Relaxed structures: Na2CdBr4

In Na2CdBr4, a fraction x of the Br atoms was replaced by Cl. Every composition used one cell of 7 atoms with 4 of these sites, and the atoms and the lattice relaxed.

Na2CdBr4 (Cmmm), relaxed in PBEsol (VASP):
{"group": "Cmmm", "cell": {"a": 8.452, "b": 11.791, "c": 4.068}, "sites": [["Br", "4g", 0.2264, 0.5, 0], ["Br", "4j", 0, 0.2649, 0.5], ["Cd", "2c", 0, 0.5, 0.5], ["Na", "4e", 0.25, 0.25, 0]]}

Na2CdBr4 (Cmmm), relaxed in SCAN+rVV10 (VASP):
{"group": "Cmmm", "cell": {"a": 8.262, "b": 11.639, "c": 4.069}, "sites": [["Br", "4g", 0.2344, 0.5, 0], ["Br", "4j", 0, 0.2609, 0.5], ["Cd", "2c", 0, 0.5, 0.5], ["Na", "4e", 0.25, 0.25, 0]]}

Na2CdBr4 (Cmmm), relaxed in vdW-DF-C09 (SIESTA):
{"group": "Cmmm", "cell": {"a": 8.351, "b": 11.718, "c": 4.072}, "sites": [["Br", "4g", 0.2338, 0.5, 0], ["Br", "4j", 0, 0.2613, 0.5], ["Cd", "2c", 0, 0.5, 0.5], ["Na", "4e", 0.25, 0.25, 0]]}

Na2CdBr3Cl (Amm2), relaxed in LDA (GPAW):
{"group": "Amm2", "cell": {"a": 3.966, "b": 11.115, "c": 8.274}, "sites": [["Br", "2a", 0, 0, 0.7356], ["Br", "4e", 0.5, 0.244, 0.4919], ["Cd", "2b", 0.5, 0, 0.5069], ["Cl", "2a", 0, 0, 0.2937], ["Na", "4d", 0, 0.2393, 0.24]]}

Na2CdBr3Cl (Amm2), relaxed in r2SCAN (GPAW):
{"group": "Amm2", "cell": {"a": 4.073, "b": 11.448, "c": 8.521}, "sites": [["Br", "2a", 0, 0, 0.7305], ["Br", "4e", 0.5, 0.2413, 0.4933], ["Cd", "2b", 0.5, 0, 0.5049], ["Cl", "2a", 0, 0, 0.2941], ["Na", "4d", 0, 0.2398, 0.2419]]}

Na2CdBr2Cl2 (Cmmm), relaxed in LDA (GPAW):
{"group": "Cmmm", "cell": {"a": 7.621, "b": 11.567, "c": 3.869}, "sites": [["Br", "4g", 0.2483, 0, 0], ["Cd", "2c", 0, 0.5, 0.5], ["Cl", "4j", 0, 0.2729, 0.5], ["Na", "4e", 0.25, 0.25, 0]]}

Na2CdBr2Cl2 (Cmmm), relaxed in SCAN+rVV10 (VASP):
{"group": "Cmmm", "cell": {"a": 7.76, "b": 11.733, "c": 3.921}, "sites": [["Br", "4g", 0.2481, 0, 0], ["Cd", "2c", 0, 0.5, 0.5], ["Cl", "4j", 0, 0.2721, 0.5], ["Na", "4e", 0.25, 0.25, 0]]}

Na2CdBr2Cl2 (Cmmm), relaxed in vdW-DF-C09 (SIESTA):
{"group": "Cmmm", "cell": {"a": 7.821, "b": 11.8, "c": 3.94}, "sites": [["Br", "4g", 0.2486, 0, 0], ["Cd", "2c", 0, 0.5, 0.5], ["Cl", "4j", 0, 0.2721, 0.5], ["Na", "4e", 0.25, 0.25, 0]]}

Na2CdBrCl3 (Amm2), relaxed in LDA (GPAW):
{"group": "Amm2", "cell": {"a": 3.846, "b": 11.243, "c": 7.633}, "sites": [["Br", "2a", 0, 0, 0.2414], ["Cd", "2b", 0.5, 0, 0.4925], ["Cl", "2a", 0, 0, 0.7256], ["Cl", "4e", 0.5, 0.2311, 0.5086], ["Na", "4d", 0, 0.2403, 0.7617]]}

Na2CdBrCl3 (Amm2), relaxed in r2SCAN (GPAW):
{"group": "Amm2", "cell": {"a": 3.941, "b": 11.557, "c": 7.885}, "sites": [["Br", "2a", 0, 0, 0.2478], ["Cd", "2b", 0.5, 0, 0.4944], ["Cl", "2a", 0, 0, 0.7237], ["Cl", "4e", 0.5, 0.2292, 0.5072], ["Na", "4d", 0, 0.2406, 0.7599]]}

Na2CdCl4 (Cmmm), relaxed in PBEsol (VASP):
{"group": "Cmmm", "cell": {"a": 7.979, "b": 11.204, "c": 3.883}, "sites": [["Cd", "2c", 0, 0.5, 0.5], ["Cl", "4g", 0.225, 0.5, 0], ["Cl", "4j", 0, 0.2665, 0.5], ["Na", "4e", 0.25, 0.25, 0]]}

Na2CdCl4 (Cmmm), relaxed in LDA (GPAW):
{"group": "Cmmm", "cell": {"a": 7.727, "b": 10.917, "c": 3.808}, "sites": [["Cd", "2c", 0, 0.5, 0.5], ["Cl", "4g", 0.2302, 0.5, 0], ["Cl", "4j", 0, 0.2633, 0.5], ["Na", "4e", 0.25, 0.25, 0]]}

Na2CdCl4 (Cmmm), relaxed in SCAN+rVV10 (VASP):
{"group": "Cmmm", "cell": {"a": 7.747, "b": 11.043, "c": 3.869}, "sites": [["Cd", "2c", 0, 0.5, 0.5], ["Cl", "4g", 0.2351, 0.5, 0], ["Cl", "4j", 0, 0.2628, 0.5], ["Na", "4e", 0.25, 0.25, 0]]}

Na2CdCl4 (Cmmm), relaxed in vdW-DF-C09 (SIESTA):
{"group": "Cmmm", "cell": {"a": 7.902, "b": 11.145, "c": 3.887}, "sites": [["Cd", "2c", 0, 0.5, 0.5], ["Cl", "4g", 0.2314, 0.5, 0], ["Cl", "4j", 0, 0.2632, 0.5], ["Na", "4e", 0.25, 0.25, 0]]}
